Relaxed structures: Sn(100) on TaN(001) (rock salt structure)

The metal film is strained to fit the substrate, and the learned potential PET-MAD placed it. DFT then relaxed the substrate's upper half and the film's two nearest planes, with the rest of the film rigid.

The substrate's slab alone (40 N and 40 Ta atoms), relaxed in r2SCAN+rVV10:
80
Lattice="3.1021 6.2042 0 -12.4084 6.2042 0 0 0 29.4961" pbc="T T F"
N -1.56 1.561 5.5
N -7.764 4.663 5.5
N -4.662 4.663 5.5
N -1.56 4.663 5.5
N 1.542 4.663 5.5
N -10.866 7.765 5.5
N -7.764 7.765 5.5
N -4.662 7.765 5.5
N -1.56 7.765 5.5
N -7.764 10.867 5.5
Ta -0.009 0.009 5.83
Ta -6.213 3.111 5.83
Ta -3.111 3.111 5.83
Ta -0.009 3.111 5.83
Ta -9.315 6.213 5.83
Ta -6.213 6.213 5.83
Ta -3.111 6.213 5.83
Ta -0.009 6.213 5.83
Ta -9.315 9.315 5.83
Ta -6.213 9.315 5.83
N 0 0 7.877
Ta -1.551 1.551 7.877
N -6.204 3.102 7.877
N -3.102 3.102 7.877
N 0 3.102 7.877
Ta -7.755 4.653 7.877
Ta -4.653 4.653 7.877
Ta -1.551 4.653 7.877
Ta 1.551 4.653 7.877
N -9.306 6.204 7.877
N -6.204 6.204 7.877
N -3.102 6.204 7.877
N 0 6.204 7.877
Ta -10.857 7.755 7.877
Ta -7.755 7.755 7.877
Ta -4.653 7.755 7.877
Ta -1.551 7.755 7.877
N -9.306 9.306 7.877
N -6.204 9.306 7.877
Ta -7.755 10.857 7.877
N -4.559 4.507 10.044
N -10.949 7.906 10.043
N -1.394 1.493 10.058
N -7.803 4.726 10.083
N -1.705 4.719 10.057
N 1.66 4.697 10.056
Ta -12.236 6.194 10.14
Ta -3.277 6.222 10.138
N -7.71 7.682 10.082
N -1.662 7.719 10.056
N -4.679 7.85 10.052
N -7.735 10.773 10.051
Ta -3.06 2.94 10.208
Ta -6.22 3.16 10.247
Ta -0.04 3.268 10.211
Ta -6.09 6.155 10.175
Ta 0 6.21 10.152
Ta -9.421 6.256 10.181
Ta -9.29 9.255 10.25
Ta -6.21 9.31 10.277
Ta -4.736 4.625 12.149
Ta -1.495 4.596 12.148
Ta -1.611 1.611 12.151
Ta -7.768 4.586 12.19
Ta 1.499 4.592 12.153
Ta -10.777 7.791 12.151
Ta -7.748 7.824 12.19
Ta -4.697 7.826 12.181
Ta -1.495 7.815 12.153
Ta -7.705 10.789 12.182
N -12.403 6.207 12.268
N -3.106 6.204 12.269
N -9.273 6.201 12.439
N -6.241 6.21 12.431
N 0.01 3.03 12.543
N -3.116 3.178 12.54
N 0.002 6.203 12.474
N -3.107 9.261 12.59
N -9.3 9.356 12.594
N -6.204 9.304 12.689

The strained film alone (40 Sn atoms), relaxed in r2SCAN+rVV10:
40
Lattice="3.1021 6.2042 0 -12.4084 6.2042 0 0 0 29.4961" pbc="T T F"
Sn -7.751 4.68 15.187
Sn -4.675 4.734 15.236
Sn -10.741 7.686 15.203
Sn -7.646 7.748 15.152
Sn -4.533 7.797 15.254
Sn -7.793 10.843 15.322
Sn -1.397 1.588 15.377
Sn 1.552 4.615 15.38
Sn -1.582 4.664 15.354
Sn -1.471 7.866 15.382
Sn 0.438 2.939 17.849
Sn -3.671 3.181 17.975
Sn -5.495 5.634 18.045
Sn -10.099 6.723 18.047
Sn -8.304 4.209 18.077
Sn -3.35 7.88 18.086
Sn -7.302 8.147 18.065
Sn -9.116 10.691 18.118
Sn -1.451 5.481 18.201
Sn 1.274 6.779 18.157
Sn -3.071 2.466 21.09
Sn -0.124 3.707 21.09
Sn -8.81 4.948 21.09
Sn -4.932 4.948 21.09
Sn -1.985 6.188 21.09
Sn 1.892 6.188 21.09
Sn -10.671 7.429 21.09
Sn -6.794 7.429 21.09
Sn -3.847 8.67 21.09
Sn -8.655 9.911 21.09
Sn -3.536 3.086 24.023
Sn 0.341 3.086 24.023
Sn -8.345 4.327 24.023
Sn -5.398 5.568 24.023
Sn -1.52 5.568 24.023
Sn -10.206 6.809 24.023
Sn 1.427 6.809 24.023
Sn -7.259 8.05 24.023
Sn -3.381 8.05 24.023
Sn -9.12 10.531 24.023

The substrate's slab alone (40 N and 40 Ta atoms), relaxed in r2SCAN+rVV10:
80
Lattice="3.1021 6.2042 0 -12.4084 6.2042 0 0 0 29.4961" pbc="T T F"
N -1.56 1.561 5.5
N -7.764 4.663 5.5
N -4.662 4.663 5.5
N -1.56 4.663 5.5
N 1.542 4.663 5.5
N -10.866 7.765 5.5
N -7.764 7.765 5.5
N -4.662 7.765 5.5
N -1.56 7.765 5.5
N -7.764 10.867 5.5
Ta -0.009 0.009 5.83
Ta -6.213 3.111 5.83
Ta -3.111 3.111 5.83
Ta -0.009 3.111 5.83
Ta -9.315 6.213 5.83
Ta -6.213 6.213 5.83
Ta -3.111 6.213 5.83
Ta -0.009 6.213 5.83
Ta -9.315 9.315 5.83
Ta -6.213 9.315 5.83
N 0 0 7.877
Ta -1.551 1.551 7.877
N -6.204 3.102 7.877
N -3.102 3.102 7.877
N 0 3.102 7.877
Ta -7.755 4.653 7.877
Ta -4.653 4.653 7.877
Ta -1.551 4.653 7.877
Ta 1.551 4.653 7.877
N -9.306 6.204 7.877
N -6.204 6.204 7.877
N -3.102 6.204 7.877
N 0 6.204 7.877
Ta -10.857 7.755 7.877
Ta -7.755 7.755 7.877
Ta -4.653 7.755 7.877
Ta -1.551 7.755 7.877
N -9.306 9.306 7.877
N -6.204 9.306 7.877
Ta -7.755 10.857 7.877
N -1.547 1.559 10.061
N -7.751 4.661 10.061
N -4.649 4.661 10.061
N -1.547 4.661 10.061
N 1.555 4.661 10.061
N -10.853 7.763 10.061
N -7.751 7.763 10.061
N -4.649 7.763 10.061
N -1.547 7.763 10.061
N -7.751 10.865 10.061
Ta 0.003 0.007 10.219
Ta -6.202 3.109 10.219
Ta -3.099 3.109 10.219
Ta 0.003 3.109 10.219
Ta -9.304 6.211 10.219
Ta -6.201 6.211 10.219
Ta -3.099 6.211 10.219
Ta 0.003 6.211 10.219
Ta -9.304 9.313 10.219
Ta -6.201 9.313 10.219
Ta -1.554 1.55 12.171
Ta -7.758 4.652 12.171
Ta -4.656 4.652 12.171
Ta -1.554 4.652 12.171
Ta 1.548 4.652 12.171
Ta -10.861 7.754 12.171
Ta -7.758 7.754 12.171
Ta -4.656 7.754 12.171
Ta -1.554 7.754 12.171
Ta -7.758 10.857 12.171
N -0.001 0 12.527
N -6.205 3.102 12.527
N -3.103 3.102 12.527
N -0.001 3.102 12.527
N -9.308 6.204 12.527
N -6.205 6.204 12.527
N -3.103 6.204 12.527
N -0.001 6.204 12.527
N -9.308 9.306 12.527
N -6.205 9.306 12.527

The strained film alone (40 Sn atoms), relaxed in r2SCAN+rVV10:
40
Lattice="3.1021 6.2042 0 -12.4084 6.2042 0 0 0 29.4961" pbc="T T F"
Sn -2.497 2.293 14.86
Sn -0.067 4.227 14.862
Sn -4.358 4.774 14.86
Sn -8.753 5.468 14.862
Sn 2.467 6.015 14.86
Sn -1.929 6.709 14.862
Sn -6.219 7.256 14.86
Sn -10.615 7.949 14.862
Sn -3.79 9.19 14.862
Sn -8.081 9.738 14.86
Sn -1.514 0.986 17.583
Sn 0.822 3.043 17.585
Sn -3.375 3.468 17.583
Sn -7.864 4.284 17.585
Sn -1.039 5.525 17.585
Sn -5.236 5.95 17.583
Sn -9.725 6.766 17.585
Sn -2.901 8.006 17.585
Sn -7.098 8.431 17.583
Sn -8.959 10.913 17.583
Sn -2.754 2.643 20.544
Sn 0.193 3.884 20.544
Sn -8.493 5.125 20.544
Sn -4.615 5.125 20.544
Sn -1.668 6.366 20.544
Sn 2.209 6.366 20.544
Sn -10.354 7.606 20.544
Sn -6.476 7.607 20.544
Sn -3.529 8.847 20.544
Sn -8.338 10.088 20.544
Sn -1.358 0.782 23.477
Sn -3.219 3.264 23.477
Sn 0.658 3.264 23.477
Sn -8.027 4.504 23.477
Sn -5.08 5.745 23.477
Sn -1.203 5.745 23.477
Sn -9.889 6.986 23.477
Sn -6.942 8.227 23.477
Sn -3.064 8.227 23.477
Sn -8.803 10.709 23.477
